Relaxed point defects in Th2Pd2Bi (P4/mbm)

Each is one defect in a periodic cell, named by the atoms that it adds and removes. Nearby atoms may have rearranged, and its site needn't be the most stable one. Unless it was free, the lattice is the bulk crystal's, which may come from another functional.

One Pd vacancy (Bi12Pd23Th24), relaxed in r2SCAN:
59
Lattice="7.843 7.843 0 -7.843 7.843 0 0 0 12.032" pbc="T T T"
Th -2.551 6.492 0.007
Th -5.273 9.213 0.007
Th -1.356 10.409 0.014
Th 1.366 13.131 0.006
Bi -0.009 0.014 2.005
Pd 0.984 2.95 2.005
Bi -3.907 3.913 2.005
Bi 3.881 4.021 2.005
Pd -0.971 4.906 2.005
Pd -4.896 6.868 2.005
Bi 0.099 7.802 2.005
Pd 4.754 8.675 2.005
Pd -2.923 8.842 2.005
Pd 0.988 10.775 2.005
Pd -0.989 12.752 2.005
Th -1.372 2.55 4.013
Th 1.356 5.278 4.042
Th -2.551 6.492 4.004
Th 5.29 6.492 4.021
Th -5.273 9.213 4.004
Th 2.57 9.212 4.021
Th -1.356 10.409 3.996
Th 1.366 13.131 4.005
Pd 0.982 2.941 6.003
Bi -3.92 3.926 6.015
Pd -0.981 4.903 6.003
Pd -4.903 6.862 6.007
Pd 2.936 6.857 5.957
Bi -7.839 7.844 6.015
Bi -0.009 7.848 6.018
Pd -2.935 8.83 6.012
Pd 4.906 8.827 6.035
Pd 0.988 10.78 6
Bi -3.916 11.755 6.018
Pd -0.984 12.752 6
Th -1.358 2.564 8.021
Th 1.359 5.281 8.021
Th -2.568 6.483 8.021
Th 5.274 6.474 8.021
Th -5.281 9.197 8.021
Th 2.553 9.196 8.021
Th -1.356 10.408 8.021
Th 1.359 13.123 8.021
Pd 0.982 2.941 10.04
Bi -3.92 3.926 10.027
Pd -0.981 4.903 10.04
Pd -4.903 6.862 10.035
Bi -7.839 7.844 10.027
Bi -0.009 7.848 10.024
Pd -2.935 8.83 10.031
Pd 4.906 8.827 10.007
Pd 0.988 10.78 10.042
Bi -3.916 11.755 10.024
Pd -0.984 12.752 10.042
Pd 2.936 6.857 10.085
Th -1.372 2.55 12.03
Th 1.356 5.278 12.001
Th 5.29 6.492 12.022
Th 2.57 9.212 12.022

One Bi vacancy (Bi11Pd24Th24), relaxed in r2SCAN:
59
Lattice="7.843 7.843 0 -7.843 7.843 0 0 0 12.032" pbc="T T T"
Th -1.335 2.544 0.047
Th 1.386 5.277 0.004
Th -2.585 6.466 0.007
Th 5.367 6.521 0.075
Th -5.317 9.182 0.05
Th 1.27 13.164 0.075
Pd 0.953 2.875 2.006
Pd -0.971 4.915 2.006
Pd -5.029 6.908 2.006
Pd 2.949 6.882 2.006
Bi 0.005 7.845 2.006
Pd -2.948 8.802 2.006
Pd 4.969 8.805 2.006
Pd 0.819 10.886 2.006
Bi -3.838 11.798 2.006
Bi 3.891 11.766 2.006
Pd -0.16 15.311 2.006
Th 5.367 6.521 3.937
Th 1.27 13.164 3.937
Th -1.335 2.544 3.965
Th 1.386 5.277 4.008
Th -2.585 6.466 4.005
Th -5.317 9.182 3.961
Th 2.553 9.225 4.018
Th -1.376 10.377 4.027
Pd -0.992 12.752 5.946
Bi -0.003 0.019 5.973
Pd 0.981 2.941 6.018
Bi 3.916 3.928 6.014
Pd -0.99 4.906 5.996
Pd -4.935 6.854 5.982
Pd 2.952 6.864 5.978
Bi -0.007 7.831 6.008
Pd -2.953 8.819 6.002
Pd 4.911 8.827 5.99
Pd 0.971 10.775 6.032
Bi 3.898 11.771 6.008
Th -1.378 2.576 8.022
Th 1.358 5.304 8.022
Th -2.572 6.478 8.022
Th 5.279 6.486 8.022
Th -5.293 9.201 8.022
Th 2.552 9.197 8.022
Th -1.379 10.395 8.022
Th 1.339 13.135 8.022
Pd 0.981 2.941 10.026
Bi 3.916 3.928 10.03
Pd -0.99 4.906 10.048
Bi -0.007 7.831 10.036
Pd -2.953 8.819 10.041
Pd 0.971 10.775 10.012
Bi 3.898 11.771 10.036
Bi -0.003 0.019 10.071
Pd -4.935 6.854 10.062
Pd 2.952 6.864 10.066
Pd 4.911 8.827 10.054
Pd -0.992 12.752 10.098
Th 2.553 9.225 12.026
Th -1.376 10.377 12.016
